Relaxed structures from a DFT study of an N dangling bond (backed by two Si and one Ga) near the interface of Si3N4 on the polar faces of GaN

They can include metastable forms and reference structures, such as a clean host or a free molecule. Learned potentials proposed many of the starting structures, and made any amorphous part.

A reaction's end (Ga75H22N146Si50, net moment 1 μB), relaxed in r2SCAN under constraints:
293
Lattice="11.4786 0 0 -0.4415 11.4701 0 -0.2932 -0.2245 23.9293" pbc="T T T"
H 7.244 10.296 0.026
N 10.158 1.226 0.448
N 0.03 6.624 0.551
N 9.18 4.399 0.691
N 1.685 0.428 0.843
N 6.991 1.961 0.798
N 3.837 2.709 0.843
N 0.759 3.562 0.843
N 6.13 4.976 0.768
N 2.166 8.852 0.834
N 10.537 9.63 0.786
N 4.301 11.087 0.785
N 3.056 5.772 0.866
N 8.302 7.351 0.932
N 5.263 8.074 0.896
N 7.416 10.399 1.015
Ga 8.736 2.494 1.256
Ga 9.231 10.968 1.32
Ga 0.401 1.674 1.362
Ga 5.69 3.167 1.412
Ga 10.947 4.87 1.424
Ga 4.751 6.258 1.417
Ga 1.783 7.025 1.368
Ga 10.132 7.836 1.353
Ga 0.84 10.178 1.388
Ga 6.528 0.27 1.45
Ga 3.371 0.897 1.459
Ga 2.582 4.082 1.468
Ga 7.843 5.556 1.465
Ga 3.916 9.334 1.495
Ga 6.997 8.61 1.562
N 0.355 1.738 3.338
N 8.795 2.501 3.272
N 10.966 4.829 3.344
N 10.105 7.843 3.314
N 9.22 10.934 3.299
N 6.533 0.194 3.403
N 3.474 0.944 3.408
N 5.654 3.257 3.372
N 2.57 3.999 3.41
N 7.874 5.546 3.385
N 4.815 6.314 3.388
N 1.693 7.086 3.353
N 3.91 9.361 3.414
N 0.814 10.119 3.362
N 7.001 8.609 3.466
Ga 1.681 0.447 3.989
Ga 10.091 1.234 3.993
Ga 7.012 1.992 3.964
Ga 3.901 2.731 4.031
Ga 0.803 3.506 4
Ga 9.209 4.263 3.986
Ga 6.101 5.026 4.024
Ga 3.025 5.804 3.986
Ga -0.052 6.599 4.018
Ga 8.35 7.332 4.02
Ga 2.122 8.858 4.022
Ga 10.53 9.644 3.977
Ga 7.455 10.425 4.009
Ga 5.229 8.08 4.062
Ga 4.345 11.154 4.059
N 7.008 1.984 5.934
N 9.214 4.271 5.938
N 10.528 9.644 5.937
N 1.689 0.455 5.959
N 10.093 1.222 5.955
N 3.904 2.74 5.98
N 0.81 3.508 5.954
N 6.115 5.029 5.966
N 3.024 5.803 5.951
N -0.064 6.579 5.964
N 8.341 7.341 5.962
N 5.228 8.094 5.997
N 2.133 8.872 5.97
N 7.454 10.412 5.959
N 4.345 11.157 6.002
Ga 6.562 0.205 6.607
Ga 3.447 0.962 6.623
Ga 0.379 1.728 6.623
Ga 8.763 2.488 6.592
Ga 5.675 3.239 6.598
Ga 2.579 4.021 6.6
Ga 10.98 4.785 6.59
Ga 7.883 5.549 6.567
Ga 4.786 6.298 6.604
Ga 1.715 7.084 6.596
Ga 10.103 7.873 6.598
Ga 7.005 8.626 6.584
Ga 3.896 9.37 6.617
Ga 0.811 10.148 6.615
Ga 9.214 10.911 6.61
N 8.759 2.493 8.543
N 5.67 3.233 8.55
N 10.993 4.788 8.543
N 7.88 5.562 8.507
N 1.721 7.088 8.54
N 10.109 7.894 8.549
N 7 8.631 8.529
N 6.554 0.192 8.566
N 3.449 0.965 8.577
N 0.39 1.728 8.592
N 2.582 4.019 8.558
N 4.792 6.288 8.552
N 3.894 9.357 8.557
N 0.821 10.146 8.582
N 9.215 10.911 8.565
Ga 9.206 4.294 9.129
Ga -0.049 6.594 9.131
Ga 8.33 7.352 9.114
Ga 5.237 8.084 9.145
Ga 10.089 1.224 9.208
Ga 6.995 1.973 9.203
Ga 3.899 2.746 9.22
Ga 0.838 3.511 9.235
Ga 6.128 5.012 9.162
Ga 3.018 5.798 9.201
Ga 2.135 8.862 9.225
Ga 7.454 10.404 9.216
Ga 4.325 11.144 9.185
Ga 1.706 0.441 9.276
Ga 10.545 9.682 9.263
N 8.344 7.372 11.043
N 10.075 1.253 11.135
N 9.202 4.341 11.055
N 6.143 4.982 11.118
N 3.012 5.803 11.149
N -0.052 6.625 11.065
N 5.251 8.049 11.084
N 4.284 11.1 11.116
N 1.71 0.426 11.25
N 6.994 1.959 11.17
N 3.894 2.755 11.173
N 0.837 3.538 11.228
N 2.147 8.837 11.188
N 7.45 10.401 11.177
N 10.559 9.71 11.269
Ga 10.965 4.854 11.644
Ga 10.098 7.895 11.64
Ga 8.777 2.555 11.714
Ga 7.873 5.614 11.703
Ga 4.803 6.254 11.711
Ga 7.002 8.605 11.699
Ga 3.936 9.294 11.749
Ga 6.488 0.155 11.76
Ga 0.356 1.719 11.843
Ga 5.664 3.208 11.785
Ga 1.689 7.055 11.812
Ga 3.479 0.959 11.869
Ga 2.608 4.049 11.925
Ga 0.912 10.117 12.001
Ga 9.145 11.043 11.991
H 3.647 1.109 13.444
H 0.259 1.599 13.386
H 10.437 10.965 13.362
N 6.011 -0.026 13.577
N 8.935 2.984 13.556
N 10.795 5.227 13.587
N 8.133 5.812 13.621
N 5.019 6.098 13.61
N 6.972 8.286 13.596
N 1.428 7.119 13.749
N 10.021 7.864 13.654
N 8.87 0.118 13.804
N 2.94 4.281 13.803
N 4.062 8.684 13.75
N 5.555 3.13 13.869
H -0.02 4.545 14.017
H 10.21 8.819 13.987
N 1.553 9.79 13.977
H 6.53 3.36 14.099
Si 9.154 4.578 14.101
H 4.281 9.63 14.109
Si 8.336 7.412 14.183
Si 5.482 7.611 14.204
Si -0.142 6.774 14.309
H 0.434 2.665 14.439
Si 4.548 4.642 14.359
Si 2.404 8.342 14.498
Si 5.582 1.317 14.607
Si 6.947 11.186 14.59
Si 8.814 1.671 14.653
N 0.53 3.415 15.134
N 7.223 1.385 15.295
Si 2.162 3.893 15.267
Si 0.897 10.586 15.274
N 1.48 0.797 15.509
N 10.679 10.564 15.708
N 9.211 4.346 15.763
N 4.625 0.447 15.93
N 10.07 1.819 15.886
N 3.345 2.723 15.852
N 5.707 7.638 15.913
N 8.483 7.881 15.858
N 6.576 10.177 15.916
N -0.382 6.785 16.03
N 4.698 4.816 16.09
Si 10.6 3.431 16.172
N 2.815 8.03 16.18
Si -0.169 0.746 16.255
Si 2.982 1.163 16.289
H 9.081 5.131 16.386
N 1.944 5.245 16.401
Si 7.035 8.609 16.445
Si 9.81 7.588 16.923
Si 4.387 7.91 16.912
N 1.327 10.04 16.925
Si 5.266 10.858 16.918
Si 4.522 3.322 16.984
H 6.411 2.052 17.063
Si 3.442 5.38 17.206
Si 0.498 5.721 17.177
Si -0.33 10.18 17.33
N 4.267 9.555 17.549
N 11.066 4.184 17.617
Si 2.533 9.157 17.625
N 5.686 2.35 17.725
H 6.809 6.034 17.838
N 2.562 1.347 17.937
N -0.164 0.299 18.002
N 10.332 8.895 17.969
N 9.394 6.425 18.092
N 4.065 6.681 18.108
N 6.854 0.11 18.179
N 3.484 3.99 18.202
N 7.096 8.759 18.157
H 2.004 0.613 18.345
H 8.746 2.117 18.631
N 0.605 6.723 18.603
Si 7.921 5.976 18.799
Si 2.658 2.721 18.943
Si 7.371 10.352 18.889
N 9.632 2.186 19.128
Si 10.056 3.865 19.059
Si 5.912 1.262 19.152
N 8.35 4.412 19.338
Si 10.357 0.667 19.423
Si 10.562 6.495 19.385
N 2.108 8.832 19.352
N 8.977 10.652 19.52
Si 6.501 8.115 19.723
Si 10.11 9.281 19.666
Si 4.277 6.261 19.833
N 4.971 -0.077 19.956
N 1.286 3.015 19.975
Si 1.606 7.251 19.957
N 3.801 2.292 20.128
N 10.919 4.958 20.083
N 5.427 4.888 20.172
N 7.496 6.848 20.25
N 2.566 5.845 20.284
N 9.896 7.753 20.331
N 4.894 7.91 20.278
N 6.635 9.743 20.323
N 6.394 2.459 20.373
Si 7.112 4.021 20.441
N 2.138 0.305 20.518
Si 1.118 4.639 20.623
N -0.029 9.874 20.618
Si 1.717 10.05 20.598
Si 3.771 0.731 20.8
Si 4.89 3.355 20.76
Si 4.778 9.726 20.81
N 10.984 0.923 21.141
Si 1.124 1.585 21.063
H -0.387 10.692 21.129
Si 8.688 7.357 21.48
H 0.165 8.22 21.533
N 0.703 7.354 21.573
N 3.136 9.863 21.688
Si 7.257 10.083 21.923
N 8.36 0.273 22.154
N 7.361 4.289 22.179
N 0.768 4.819 22.331
N 8.199 8.733 22.327
N 4.514 3.627 22.419
N 9.542 6.014 22.372
N 5.528 10.138 22.411
H 7.56 0.811 22.512
N 4.075 0.93 22.477
Si 9.8 1.248 22.505
N 1.671 2.29 22.545
N 10.117 3.023 22.526
H 5.495 6.111 22.567
Si -0.167 6.227 22.66
Si 8.966 4.384 22.844
Si 5.784 4.713 22.948
Si 4.049 10.819 22.965
Si 3.425 2.396 23.051
Si 0.377 3.341 23.051
H 1.932 8.626 23.741
H 10.173 9.39 23.694
H 5.009 7.905 23.806
H 7.954 7.28 23.85

A reaction's end (Ga75H22N146Si50, net moment 1 μB), relaxed in r2SCAN:
293
Lattice="11.4786 0 0 -0.4415 11.4701 0 -0.2932 -0.2245 23.9293" pbc="T T T"
H 7.253 10.292 0.022
N 10.156 1.232 0.444
N 0.026 6.63 0.549
N 9.177 4.404 0.689
N 1.685 0.431 0.835
N 6.989 1.965 0.791
N 3.834 2.715 0.843
N 0.756 3.567 0.842
N 6.128 4.98 0.768
N 2.167 8.854 0.825
N 10.537 9.634 0.779
N 4.297 11.093 0.783
N 3.056 5.774 0.859
N 8.301 7.353 0.929
N 5.263 8.077 0.89
N 7.417 10.402 1.011
Ga 8.733 2.498 1.255
Ga 9.232 10.97 1.316
Ga 6.528 0.273 1.444
Ga 0.402 1.677 1.357
Ga 5.689 3.169 1.411
Ga 10.944 4.873 1.423
Ga 4.749 6.261 1.417
Ga 1.784 7.027 1.362
Ga 10.131 7.84 1.351
Ga 0.842 10.181 1.381
Ga 3.369 0.902 1.457
Ga 2.58 4.087 1.469
Ga 7.841 5.559 1.464
Ga 3.917 9.337 1.488
Ga 6.996 8.613 1.558
N 0.359 1.738 3.331
N 8.798 2.5 3.267
N 10.968 4.826 3.34
N 1.698 7.084 3.345
N 10.109 7.841 3.309
N 9.224 10.934 3.292
N 6.537 0.194 3.396
N 3.479 0.945 3.402
N 5.657 3.256 3.369
N 2.573 3.999 3.408
N 7.876 5.543 3.381
N 4.818 6.313 3.384
N 3.916 9.36 3.406
N 0.821 10.119 3.354
N 7.005 8.608 3.46
Ga 1.687 0.448 3.981
Ga 10.095 1.233 3.988
Ga 7.015 1.991 3.961
Ga 3.905 2.73 4.029
Ga 0.806 3.504 3.997
Ga 9.213 4.261 3.983
Ga 6.104 5.024 4.023
Ga 3.028 5.803 3.984
Ga -0.046 6.595 4.01
Ga 8.352 7.329 4.013
Ga 2.129 8.856 4.013
Ga 10.536 9.642 3.97
Ga 7.459 10.424 4.003
Ga 5.233 8.079 4.057
Ga 4.349 11.153 4.053
N 1.7 0.455 5.948
N 10.101 1.217 5.948
N 7.015 1.981 5.929
N 9.222 4.265 5.933
N 3.032 5.797 5.947
N 10.54 9.637 5.927
N 3.912 2.736 5.979
N 0.818 3.501 5.951
N 6.122 5.024 5.964
N -0.052 6.567 5.953
N 8.346 7.333 5.95
N 5.236 8.089 5.99
N 2.147 8.864 5.958
N 7.462 10.408 5.951
N 4.353 11.153 5.995
Ga 6.571 0.202 6.601
Ga 3.457 0.958 6.62
Ga 0.388 1.721 6.619
Ga 8.771 2.482 6.588
Ga 5.684 3.235 6.597
Ga 2.585 4.016 6.598
Ga 10.987 4.776 6.588
Ga 7.893 5.542 6.565
Ga 4.794 6.294 6.6
Ga 1.723 7.078 6.588
Ga 10.111 7.859 6.578
Ga 7.014 8.62 6.574
Ga 3.906 9.366 6.612
Ga 0.829 10.146 6.595
Ga 9.225 10.904 6.601
N 8.77 2.482 8.538
N 5.681 3.228 8.55
N 11.002 4.77 8.542
N 7.893 5.548 8.506
N 4.802 6.284 8.548
N 1.732 7.08 8.532
N 10.121 7.865 8.519
N 7.014 8.621 8.517
N 6.566 0.189 8.559
N 3.465 0.96 8.577
N 0.403 1.714 8.589
N 2.589 4.011 8.557
N 3.912 9.353 8.552
N 0.857 10.145 8.552
N 9.236 10.895 8.553
Ga 9.216 4.277 9.136
Ga -0.036 6.577 9.121
Ga 8.344 7.343 9.102
Ga 5.253 8.079 9.14
Ga 10.1 1.21 9.203
Ga 7.009 1.968 9.202
Ga 3.91 2.743 9.215
Ga 0.846 3.496 9.237
Ga 6.138 5.009 9.156
Ga 3.028 5.791 9.196
Ga 2.152 8.854 9.215
Ga 10.585 9.648 9.208
Ga 7.468 10.396 9.198
Ga 4.343 11.138 9.183
Ga 1.723 0.433 9.271
N 8.357 7.364 11.032
N 10.081 1.225 11.134
N 9.207 4.316 11.07
N 6.152 4.986 11.111
N 3.022 5.793 11.144
N -0.035 6.591 11.056
N 5.269 8.045 11.079
N 4.305 11.097 11.125
N 7.005 1.959 11.172
N 3.906 2.755 11.173
N 0.844 3.511 11.234
N 2.179 8.822 11.178
N 10.653 9.645 11.175
N 7.46 10.4 11.157
N 1.74 0.424 11.262
Ga 10.975 4.832 11.641
Ga 10.12 7.873 11.611
Ga 8.792 2.524 11.736
Ga 7.884 5.609 11.695
Ga 4.812 6.255 11.704
Ga 7.021 8.607 11.695
Ga 3.956 9.285 11.742
Ga 6.516 0.149 11.751
Ga 5.678 3.218 11.778
Ga 1.698 7.046 11.802
Ga 3.51 0.963 11.853
Ga 0.356 1.691 11.856
Ga 2.609 4.043 11.92
Ga 9.244 10.921 11.91
Ga 0.937 10.098 11.971
H 0.243 1.581 13.399
H 3.801 1.163 13.463
N 6.066 0.027 13.578
N 8.908 2.97 13.592
N 10.79 5.221 13.587
N 8.125 5.815 13.619
N 5 6.117 13.607
N 10.015 7.852 13.632
N 6.959 8.287 13.593
N 1.418 7.131 13.742
N 5.535 3.171 13.843
N 2.924 4.288 13.802
N 4.051 8.702 13.752
H 10.209 8.821 13.912
H -0.026 4.543 14.02
N 1.533 9.807 13.973
N 8.914 0.118 14.134
H 6.505 3.386 14.098
Si 9.145 4.582 14.096
H 4.266 9.644 14.121
Si 8.326 7.421 14.171
Si 5.469 7.625 14.201
Si -0.151 6.778 14.3
Si 4.532 4.662 14.351
H 0.41 2.673 14.452
Si 2.387 8.358 14.493
Si 5.481 1.355 14.567
H 9.247 11.06 14.556
Si 6.884 11.264 14.707
Si 8.741 1.768 14.807
N 0.52 3.419 15.149
N 7.117 1.469 15.344
Si 2.153 3.905 15.267
Si 0.874 10.612 15.261
N 1.467 0.819 15.522
N 10.647 10.626 15.695
N 3.34 2.729 15.849
N 9.2 4.364 15.764
N 8.467 7.908 15.848
N 4.577 0.433 15.924
N 5.683 7.653 15.915
N 10.05 1.868 15.978
N -0.396 6.8 16.025
N 6.519 10.19 15.953
N 4.683 4.827 16.087
Si 10.6 3.475 16.196
N 2.792 8.045 16.178
Si -0.16 0.802 16.295
Si 2.969 1.174 16.302
H 9.038 5.145 16.385
N 1.932 5.26 16.397
Si 7.011 8.619 16.451
Si 9.79 7.599 16.915
Si 4.361 7.926 16.916
N 1.282 10.041 16.907
Si 5.212 10.868 16.945
Si 4.509 3.335 16.986
H 6.363 2.04 17.05
Si 3.429 5.393 17.203
Si 0.492 5.751 17.178
Si -0.368 10.2 17.319
N 11.064 4.223 17.632
Si 2.493 9.165 17.62
N 4.225 9.564 17.567
N 5.654 2.347 17.73
H 6.794 6.045 17.841
N 2.541 1.365 17.944
N -0.17 0.311 18.018
N 10.296 8.916 17.957
N 9.377 6.441 18.089
N 4.047 6.693 18.107
N 6.83 0.12 18.187
N 3.466 4.003 18.199
N 7.08 8.767 18.161
H 1.985 0.631 18.358
H 8.743 2.14 18.641
N 0.589 6.751 18.601
Si 7.907 5.991 18.802
Si 2.643 2.739 18.949
Si 7.351 10.364 18.891
N 9.628 2.206 19.14
Si 10.048 3.886 19.072
Si 5.895 1.276 19.158
N 8.34 4.427 19.34
Si 10.343 0.684 19.437
Si 10.548 6.514 19.381
N 2.083 8.849 19.35
N 8.959 10.671 19.518
Si 6.486 8.125 19.728
Si 10.092 9.299 19.662
Si 4.261 6.274 19.832
N 4.954 -0.063 19.957
N 1.269 3.031 19.977
Si 1.588 7.269 19.96
N 3.784 2.308 20.134
N 10.909 4.984 20.09
N 5.412 4.901 20.169
N 2.548 5.86 20.283
N 7.482 6.859 20.254
N 9.881 7.77 20.326
N 4.878 7.921 20.278
N 6.619 9.754 20.324
N 6.38 2.474 20.374
Si 7.1 4.035 20.443
N 2.123 0.319 20.519
Si 1.107 4.656 20.627
N -0.047 9.889 20.617
Si 1.7 10.065 20.599
Si 3.756 0.745 20.802
Si 4.878 3.37 20.762
Si 4.762 9.739 20.81
N 10.973 0.934 21.146
Si 1.113 1.599 21.066
H -0.406 10.704 21.131
Si 8.677 7.371 21.481
H 0.148 8.235 21.535
N 0.688 7.37 21.574
N 3.12 9.874 21.687
Si 7.242 10.098 21.923
N 8.347 0.288 22.154
N 7.354 4.3 22.178
N 0.759 4.832 22.332
N 8.188 8.749 22.324
N 4.506 3.639 22.421
N 9.532 6.029 22.372
N 5.514 10.148 22.408
H 7.549 0.825 22.517
N 4.064 0.94 22.477
Si 9.789 1.259 22.51
N 1.664 2.304 22.545
N 10.111 3.035 22.524
H 5.488 6.119 22.569
Si -0.177 6.239 22.662
Si 8.959 4.395 22.844
Si 5.778 4.722 22.951
Si 4.037 10.829 22.965
Si 3.418 2.407 23.053
Si 0.37 3.353 23.052
H 1.933 8.628 23.733
H 10.173 9.394 23.687
H 7.953 7.277 23.848
H 5.009 7.904 23.8

A reaction's end (Ga75H22N146Si50, net moment 1 μB), relaxed in r2SCAN:
293
Lattice="11.4786 0 0 -0.4415 11.4701 0 -0.2932 -0.2245 23.9293" pbc="T T T"
H 7.25 10.307 0.024
N 10.16 1.229 0.45
N 0.032 6.628 0.546
N 9.181 4.401 0.688
N 1.688 0.432 0.843
N 6.994 1.965 0.797
N 3.84 2.712 0.84
N 0.762 3.564 0.841
N 6.13 4.979 0.761
N 2.169 8.858 0.831
N 10.541 9.636 0.783
N 4.304 11.091 0.784
N 3.058 5.777 0.863
N 8.304 7.357 0.927
N 5.265 8.08 0.892
N 7.419 10.405 1.014
Ga 8.738 2.498 1.254
Ga 10.135 7.841 1.346
Ga 9.234 10.972 1.32
Ga 6.53 0.275 1.45
Ga 0.404 1.678 1.363
Ga 5.693 3.171 1.409
Ga 10.95 4.874 1.419
Ga 4.753 6.263 1.411
Ga 1.785 7.03 1.363
Ga 0.843 10.183 1.388
Ga 3.374 0.901 1.458
Ga 2.584 4.086 1.464
Ga 7.845 5.561 1.456
Ga 3.918 9.339 1.494
Ga 6.999 8.616 1.558
N 0.36 1.745 3.339
N 8.799 2.508 3.27
N 10.97 4.837 3.339
N 1.697 7.096 3.349
N 10.108 7.852 3.308
N 9.223 10.942 3.299
N 6.535 0.201 3.403
N 3.477 0.951 3.408
N 5.657 3.264 3.369
N 2.574 4.007 3.407
N 7.876 5.554 3.377
N 4.818 6.323 3.381
N 3.912 9.369 3.413
N 0.819 10.128 3.363
N 7.004 8.618 3.462
Ga 1.685 0.455 3.992
Ga 10.095 1.241 3.992
Ga 7.016 2.001 3.961
Ga 3.904 2.738 4.028
Ga 0.806 3.514 3.997
Ga 9.212 4.272 3.979
Ga 6.104 5.035 4.018
Ga 3.028 5.813 3.98
Ga -0.048 6.609 4.011
Ga 8.354 7.34 4.013
Ga 2.125 8.867 4.024
Ga 10.534 9.651 3.976
Ga 7.459 10.432 4.007
Ga 5.231 8.089 4.058
Ga 4.347 11.162 4.059
N 7.012 1.995 5.933
N 9.218 4.283 5.928
N 3.027 5.816 5.945
N 10.535 9.656 5.934
N 1.695 0.465 5.966
N 10.1 1.232 5.954
N 3.908 2.748 5.98
N 0.815 3.519 5.953
N 6.118 5.042 5.959
N -0.06 6.594 5.956
N 8.348 7.353 5.953
N 5.23 8.106 5.993
N 2.136 8.886 5.973
N 7.458 10.423 5.958
N 4.348 11.168 6.005
Ga 6.565 0.217 6.602
Ga 3.452 0.973 6.629
Ga 0.385 1.74 6.624
Ga 8.771 2.501 6.585
Ga 5.679 3.254 6.591
Ga 2.585 4.034 6.593
Ga 10.983 4.802 6.58
Ga 7.888 5.563 6.559
Ga 4.789 6.31 6.599
Ga 1.717 7.095 6.593
Ga 10.107 7.887 6.598
Ga 7.009 8.633 6.575
Ga 3.899 9.381 6.619
Ga 0.812 10.159 6.626
Ga 9.222 10.92 6.609
N 8.77 2.508 8.536
N 5.673 3.251 8.543
N 2.593 4.035 8.55
N 10.997 4.81 8.527
N 7.885 5.578 8.495
N 4.796 6.303 8.546
N 1.725 7.103 8.535
N 10.114 7.916 8.543
N 7.003 8.638 8.517
N 6.555 0.206 8.566
N 3.456 0.976 8.594
N 0.401 1.742 8.598
N 3.898 9.372 8.563
N 0.822 10.162 8.599
N 9.222 10.921 8.563
Ga 9.214 4.316 9.12
Ga -0.05 6.617 9.136
Ga 8.342 7.366 9.118
Ga 5.244 8.095 9.143
Ga 10.096 1.233 9.201
Ga 7.003 1.997 9.18
Ga 3.906 2.768 9.216
Ga 0.842 3.543 9.214
Ga 6.137 5.033 9.155
Ga 3.021 5.816 9.198
Ga 2.136 8.872 9.231
Ga 7.458 10.407 9.189
Ga 4.333 11.151 9.187
Ga 1.711 0.453 9.289
Ga 10.544 9.691 9.295
N 9.208 4.361 11.04
N 8.35 7.39 11.033
N 10.087 1.255 11.136
N 7.004 1.988 11.146
N 6.151 5.002 11.106
N 3.017 5.821 11.143
N -0.052 6.654 11.055
N 5.252 8.061 11.08
N 7.438 10.404 11.145
N 3.906 2.775 11.184
N 0.846 3.583 11.19
N 2.151 8.849 11.19
N 4.299 11.107 11.151
N 1.73 0.447 11.296
N 10.55 9.751 11.296
Ga 10.964 4.892 11.65
Ga 6.526 0.19 11.693
Ga 8.794 2.58 11.683
Ga 7.883 5.639 11.716
Ga 4.807 6.265 11.703
Ga 10.099 7.917 11.727
Ga 7.009 8.603 11.699
Ga 3.506 0.987 11.827
Ga 0.367 1.787 11.799
Ga 5.686 3.243 11.785
Ga 1.679 7.062 11.821
Ga 3.934 9.281 11.765
Ga 2.602 4.079 11.921
Ga 0.913 10.105 12.029
Ga 9.12 11.026 11.953
H 0.294 1.795 13.341
H 0.082 0.03 13.365
N 6.104 0.064 13.543
H 3.912 1.201 13.503
N 8.938 2.97 13.53
N 10.795 5.198 13.587
N 8.088 5.795 13.633
N 5.007 6.107 13.6
N 10.015 7.824 13.626
N 6.991 8.299 13.595
H 10.73 10.91 13.616
N 1.414 7.111 13.745
N 8.909 0.057 13.784
N 2.935 4.268 13.801
N 4.073 8.678 13.756
N 5.553 3.153 13.858
H -0.021 4.528 14.009
N 1.591 9.792 13.997
H 6.524 3.357 14.119
Si 9.143 4.578 14.086
Si 8.419 7.438 14.151
Si 5.509 7.606 14.198
H 4.247 9.601 14.178
Si 4.543 4.653 14.348
Si -0.211 6.832 14.269
Si 5.378 1.313 14.529
H 0.431 2.667 14.451
Si 2.393 8.316 14.498
Si 8.863 1.629 14.571
Si 6.994 11.118 14.573
N 7.184 1.339 15.179
N 0.53 3.388 15.174
Si 2.155 3.887 15.27
Si 0.885 10.556 15.291
N 1.464 0.78 15.495
N 3.353 2.693 15.831
N 9.186 4.324 15.751
N 10.674 10.554 15.753
N 4.592 0.399 15.904
N 10.046 1.798 15.865
N 5.708 7.625 15.909
N 8.482 7.865 15.861
N 6.563 10.157 15.899
N -0.384 6.781 16.021
N 4.686 4.806 16.081
Si 10.577 3.421 16.172
N 2.815 8.015 16.184
Si -0.18 0.734 16.266
Si 2.953 1.142 16.291
H 9.061 5.123 16.359
N 1.942 5.232 16.404
Si 7.046 8.581 16.439
Si 9.817 7.591 16.908
Si 4.388 7.895 16.907
N 1.334 10.042 16.945
Si 5.255 10.836 16.904
Si 4.513 3.312 16.966
H 6.401 2.036 17.057
Si 3.437 5.373 17.206
Si 0.485 5.722 17.157
Si -0.325 10.18 17.358
N 4.269 9.539 17.548
N 11.048 4.178 17.613
Si 2.534 9.141 17.627
N 5.671 2.329 17.704
H 6.81 6.037 17.834
N 2.553 1.34 17.936
N -0.159 0.311 18.02
N 10.34 8.889 17.984
N 9.398 6.43 18.09
N 4.07 6.669 18.107
N 6.851 0.106 18.155
N 3.485 3.973 18.189
N 7.093 8.759 18.151
H 1.985 0.613 18.344
N 0.609 6.713 18.598
H 8.695 2.126 18.738
Si 7.927 5.979 18.79
Si 2.656 2.714 18.941
Si 7.371 10.348 18.881
Si 5.902 1.252 19.145
N 9.626 2.188 19.14
Si 10.051 3.866 19.054
N 8.347 4.412 19.332
Si 10.353 0.669 19.432
Si 10.564 6.495 19.378
N 2.112 8.823 19.356
N 8.973 10.653 19.521
Si 6.502 8.113 19.718
Si 10.108 9.275 19.671
Si 4.278 6.257 19.832
N 4.972 -0.086 19.949
N 1.29 3.009 19.975
Si 1.606 7.241 19.95
N 3.81 2.28 20.114
N 10.918 4.957 20.081
N 5.427 4.882 20.167
N 7.496 6.846 20.246
N 2.569 5.836 20.28
N 9.9 7.747 20.338
N 4.896 7.907 20.276
N 6.634 9.743 20.316
N 6.397 2.456 20.356
Si 7.11 4.024 20.434
N 2.138 0.299 20.518
Si 1.115 4.634 20.618
N -0.029 9.87 20.622
Si 1.717 10.043 20.598
Si 3.772 0.722 20.797
Si 4.892 3.348 20.752
Si 4.779 9.718 20.808
N 10.986 0.917 21.149
Si 1.125 1.579 21.064
H -0.384 10.689 21.132
Si 8.687 7.352 21.478
H 0.17 8.215 21.529
N 0.708 7.349 21.57
N 3.139 9.862 21.687
Si 7.258 10.081 21.918
N 8.361 0.271 22.157
N 7.361 4.284 22.173
N 0.769 4.816 22.327
N 8.196 8.729 22.323
N 4.516 3.622 22.411
N 9.541 6.01 22.372
N 5.53 10.135 22.408
H 7.563 0.807 22.519
N 4.079 0.928 22.472
Si 9.802 1.247 22.508
N 1.673 2.287 22.544
N 10.118 3.021 22.526
H 5.493 6.109 22.558
Si -0.166 6.225 22.654
Si 8.966 4.382 22.84
Si 5.785 4.711 22.94
Si 3.427 2.394 23.048
Si 0.378 3.34 23.048
Si 4.053 10.818 22.963
H 1.934 8.634 23.738
H 10.18 9.399 23.691
H 7.955 7.29 23.846
H 5.011 7.914 23.802
